Relaxed crystal structures

Ti2Ru2Si (R-3m), relaxed in r2SCAN:
{"group": "R-3m", "cell": {"a": 4.195, "c": 13.579}, "sites": [["Ti", "6c", 0, 0, 0.2073], ["Ru", "6c", 0, 0, 0.3984], ["Si", "3a", 0, 0, 0]]}

Ti2Ru2Si (R-3m), relaxed in r2SCAN:
{"group": "R-3m", "cell": {"a": 4.237, "c": 27.014}, "sites": [["Si", "3a", 0, 0, 0], ["Ru", "6c", 0, 0, 0.0955], ["Ti", "6c", 0, 0, 0.2017], ["Ru", "6c", 0, 0, 0.301], ["Ti", "6c", 0, 0, 0.3963], ["Si", "3b", 0, 0, 0.5]]}

Ti2Ru2Si (C2/m), relaxed in r2SCAN:
{"group": "C2/m", "cell": {"a": 7.389, "b": 12.799, "c": 22.728, "beta": 96.22}, "sites": [["Ti", "4g", 0, 0.3333, 0], ["Ti", "4i", 0.2729, 0, 0.051], ["Ti", "8j", 0.8889, 0.128, 0.0509], ["Si", "4i", 0.6249, 0, 0.0632], ["Si", "8j", 0.2191, 0.198, 0.0632], ["Ti", "8j", 0.0397, 0.3333, 0.119], ["Ru", "4i", 0.3978, 0, 0.1581], ["Ru", "8j", 0.8802, 0.1725, 0.1581], ["Ti", "4i", 0.7444, 0, 0.19], ["Ti", "8j", 0.2229, 0.1595, 0.19], ["Ru", "4i", 0.0786, 0, 0.2357], ["Ru", "8j", 0.0784, 0.3333, 0.235], ["Ti", "4i", 0.4282, 0, 0.2746], ["Ti", "8j", 0.4233, 0.3317, 0.2746], ["Ru", "4i", 0.7705, 0, 0.3108], ["Ru", "8j", 0.7702, 0.3334, 0.3108], ["Si", "4i", 0.1161, 0, 0.3483], ["Si", "8j", 0.1163, 0.3333, 0.3489], ["Ru", "4i", 0.4623, 0, 0.3871], ["Ru", "8j", 0.4625, 0.3334, 0.3871], ["Ti", "4i", 0.8084, 0, 0.4245], ["Ti", "8j", 0.8081, 0.3334, 0.4245], ["Ru", "4i", 0.1541, 0, 0.4622], ["Ru", "8j", 0.1541, 0.3333, 0.4622], ["Si", "2d", 0.5, 0, 0.5], ["Si", "4h", 0.5, 0.3333, 0.5]]}

Ti7Ru10Si3 (R-3m), no spin, relaxed in r2SCAN:
{"group": "R-3m", "cell": {"a": 4.261, "c": 52.363}, "sites": [["Si", "3a", 0, 0, 0], ["Ru", "6c", 0, 0, 0.0488], ["Ti", "6c", 0, 0, 0.0976], ["Ru", "6c", 0, 0, 0.1495], ["Ti", "6c", 0, 0, 0.2009], ["Ru", "6c", 0, 0, 0.2515], ["Ti", "6c", 0, 0, 0.3007], ["Ru", "6c", 0, 0, 0.3497], ["Si", "6c", 0, 0, 0.3987], ["Ru", "6c", 0, 0, 0.4485], ["Ti", "3b", 0, 0, 0.5]]}

Ti2Ru2Si (R3m), relaxed in r2SCAN:
{"group": "R3m", "cell": {"a": 4.273, "c": 26.322}, "sites": [["Ti", "3a", 0, 0, 0], ["Ti", "3a", 0, 0, 0.1006], ["Ru", "3a", 0, 0, 0.2006], ["Ti", "3a", 0, 0, 0.2992], ["Ru", "3a", 0, 0, 0.4007], ["Ti", "3a", 0, 0, 0.5047], ["Ru", "3a", 0, 0, 0.6025], ["Si", "3a", 0, 0, 0.7051], ["Ru", "3a", 0, 0, 0.8029], ["Si", "3a", 0, 0, 0.8989]]}

Ti2Ru2Si (P-3m1), relaxed in r2SCAN:
{"group": "P-3m1", "cell": {"a": 4.278, "c": 52.556}, "sites": [["Ti", "1a", 0, 0, 0], ["Ti", "2d", "2/3", "1/3", 0.0237], ["Si", "2d", "1/3", "2/3", 0.0265], ["Ti", "2c", 0, 0, 0.052], ["Ti", "2d", "1/3", "2/3", 0.0799], ["Si", "2d", "2/3", "1/3", 0.0756], ["Ti", "2c", 0, 0, 0.1033], ["Ru", "2d", "2/3", "1/3", 0.1208], ["Si", "2d", "1/3", "2/3", 0.1365], ["Ru", "2c", 0, 0, 0.1528], ["Ti", "2d", "2/3", "1/3", 0.1692], ["Ru", "2d", "1/3", "2/3", 0.1851], ["Si", "2c", 0, 0, 0.2014], ["Ru", "2d", "2/3", "1/3", 0.2177], ["Ti", "2d", "1/3", "2/3", 0.2338], ["Ru", "2c", 0, 0, 0.2499], ["Si", "2d", "2/3", "1/3", 0.2661], ["Ru", "2d", "1/3", "2/3", 0.2824], ["Ti", "2c", 0, 0, 0.2986], ["Ru", "2d", "2/3", "1/3", 0.3146], ["Si", "2d", "1/3", "2/3", 0.3311], ["Ru", "2c", 0, 0, 0.3474], ["Ti", "2d", "2/3", "1/3", 0.3632], ["Ru", "2d", "1/3", "2/3", 0.3804], ["Ti", "2c", 0, 0, 0.3977], ["Ru", "2d", "2/3", "1/3", 0.4146], ["Ti", "2d", "1/3", "2/3", 0.4318], ["Ru", "2c", 0, 0, 0.4487], ["Ti", "2d", "2/3", "1/3", 0.4659], ["Ru", "2d", "1/3", "2/3", 0.4829], ["Ti", "1b", 0, 0, 0.5]]}

Ti2Ru2Si (P63/mmc), relaxed in r2SCAN:
{"group": "P6_3/mmc", "cell": {"a": 4.269, "c": 26.629}, "sites": [["Ti", "2c", "1/3", "2/3", 0.25], ["Si", "2d", "2/3", "1/3", 0.25], ["Ti", "4e", 0, 0, 0.199], ["Ru", "4f", "2/3", "1/3", 0.1629], ["Si", "4f", "1/3", "2/3", 0.1314], ["Ru", "4e", 0, 0, 0.0994], ["Ti", "4f", "2/3", "1/3", 0.0678], ["Ru", "4f", "1/3", "2/3", 0.0336], ["Ti", "2a", 0, 0, 0]]}

Ti2Ru2Si (P-3m1), relaxed in r2SCAN:
{"group": "P-3m1", "cell": {"a": 4.274, "c": 26.372}, "sites": [["Ti", "1a", 0, 0, 0], ["Ti", "2d", "1/3", "2/3", 0.0578], ["Si", "2d", "2/3", "1/3", 0.048], ["Ti", "2c", 0, 0, 0.1033], ["Ru", "2d", "2/3", "1/3", 0.1382], ["Si", "2d", "1/3", "2/3", 0.1695], ["Ru", "2c", 0, 0, 0.2019], ["Ti", "2d", "2/3", "1/3", 0.2348], ["Ru", "2d", "1/3", "2/3", 0.2665], ["Si", "2c", 0, 0, 0.2992], ["Ru", "2d", "2/3", "1/3", 0.3321], ["Ti", "2d", "1/3", "2/3", 0.3633], ["Ru", "2c", 0, 0, 0.398], ["Ti", "2d", "2/3", "1/3", 0.4323], ["Ru", "2d", "1/3", "2/3", 0.466], ["Ti", "1b", 0, 0, 0.5]]}

Ti2Ru2Si (P3m1), relaxed in r2SCAN:
{"group": "P3m1", "cell": {"a": 4.28, "c": 52.5}, "sites": [["Ti", "1a", 0, 0, 0], ["Ti", "1c", "2/3", "1/3", 0.0242], ["Si", "1b", "1/3", "2/3", 0.0262], ["Ti", "1a", 0, 0, 0.0518], ["Ti", "1b", "1/3", "2/3", 0.0795], ["Si", "1c", "2/3", "1/3", 0.0756], ["Ti", "1a", 0, 0, 0.1031], ["Ru", "1c", "2/3", "1/3", 0.1207], ["Si", "1b", "1/3", "2/3", 0.1363], ["Ru", "1a", 0, 0, 0.1527], ["Ti", "1c", "2/3", "1/3", 0.1691], ["Ru", "1b", "1/3", "2/3", 0.185], ["Si", "1a", 0, 0, 0.2012], ["Ru", "1c", "2/3", "1/3", 0.2177], ["Ti", "1b", "1/3", "2/3", 0.2337], ["Ru", "1a", 0, 0, 0.2498], ["Si", "1c", "2/3", "1/3", 0.2661], ["Ru", "1b", "1/3", "2/3", 0.2824], ["Ti", "1a", 0, 0, 0.2985], ["Ru", "1c", "2/3", "1/3", 0.3146], ["Si", "1b", "1/3", "2/3", 0.3309], ["Ru", "1a", 0, 0, 0.3472], ["Ti", "1c", "2/3", "1/3", 0.3633], ["Ru", "1b", "1/3", "2/3", 0.3794], ["Si", "1a", 0, 0, 0.3957], ["Ru", "1c", "2/3", "1/3", 0.4119], ["Ti", "1b", "1/3", "2/3", 0.4281], ["Ru", "1a", 0, 0, 0.4441], ["Si", "1c", "2/3", "1/3", 0.4605], ["Ru", "1b", "1/3", "2/3", 0.4767], ["Ti", "1a", 0, 0, 0.4929], ["Ru", "1c", "2/3", "1/3", 0.5089], ["Si", "1b", "1/3", "2/3", 0.5252], ["Ru", "1a", 0, 0, 0.5414], ["Ti", "1c", "2/3", "1/3", 0.5576], ["Ru", "1b", "1/3", "2/3", 0.5737], ["Si", "1a", 0, 0, 0.5902], ["Ru", "1c", "2/3", "1/3", 0.6065], ["Ti", "1b", "1/3", "2/3", 0.6223], ["Ru", "1a", 0, 0, 0.6395], ["Ti", "1c", "2/3", "1/3", 0.6569], ["Ru", "1b", "1/3", "2/3", 0.6737], ["Ti", "1a", 0, 0, 0.6909], ["Ru", "1c", "2/3", "1/3", 0.7078], ["Ti", "1b", "1/3", "2/3", 0.7249], ["Ru", "1a", 0, 0, 0.7421], ["Ti", "1c", "2/3", "1/3", 0.759], ["Ru", "1b", "1/3", "2/3", 0.7763], ["Ti", "1a", 0, 0, 0.7932], ["Ru", "1c", "2/3", "1/3", 0.8106], ["Ti", "1b", "1/3", "2/3", 0.8271], ["Ru", "1a", 0, 0, 0.845], ["Ti", "1c", "2/3", "1/3", 0.8613], ["Ru", "1b", "1/3", "2/3", 0.8784], ["Ti", "1a", 0, 0, 0.8971], ["Ti", "1c", "2/3", "1/3", 0.922], ["Si", "1b", "1/3", "2/3", 0.9239], ["Ti", "1a", 0, 0, 0.9483], ["Si", "1c", "2/3", "1/3", 0.9739], ["Ti", "1b", "1/3", "2/3", 0.9753]]}

Ti2Ru2Si (P21/m), relaxed in r2SCAN:
{"group": "P2_1/m", "cell": {"a": 6.073, "b": 4.218, "c": 22.024, "beta": 93.95}, "sites": [["Ti", "2e", 0.1132, 0.25, 0.4556], ["Ti", "2e", 0.238, 0.25, 0.952], ["Ti", "2e", 0.3359, 0.25, 0.3446], ["Ti", "2e", 0.614, 0.25, 0.4556], ["Ti", "2e", 0.6899, 0.25, 0.759], ["Ti", "2e", 0.7371, 0.25, 0.9482], ["Ti", "2e", 0.7873, 0.25, 0.1497], ["Ti", "2e", 0.8355, 0.25, 0.3429], ["Ru", "2e", 0.0132, 0.25, 0.0502], ["Ru", "2e", 0.0603, 0.25, 0.2455], ["Ru", "2e", 0.4149, 0.25, 0.6592], ["Ru", "2e", 0.4634, 0.25, 0.8524], ["Ru", "2e", 0.5119, 0.25, 0.0502], ["Ru", "2e", 0.5621, 0.25, 0.2455], ["Ru", "2e", 0.9151, 0.25, 0.6591], ["Ru", "2e", 0.963, 0.25, 0.8524], ["Si", "2e", 0.1435, 0.25, 0.5724], ["Si", "2e", 0.1893, 0.25, 0.7564], ["Si", "2e", 0.2867, 0.25, 0.1471], ["Si", "2e", 0.6431, 0.25, 0.5723]]}
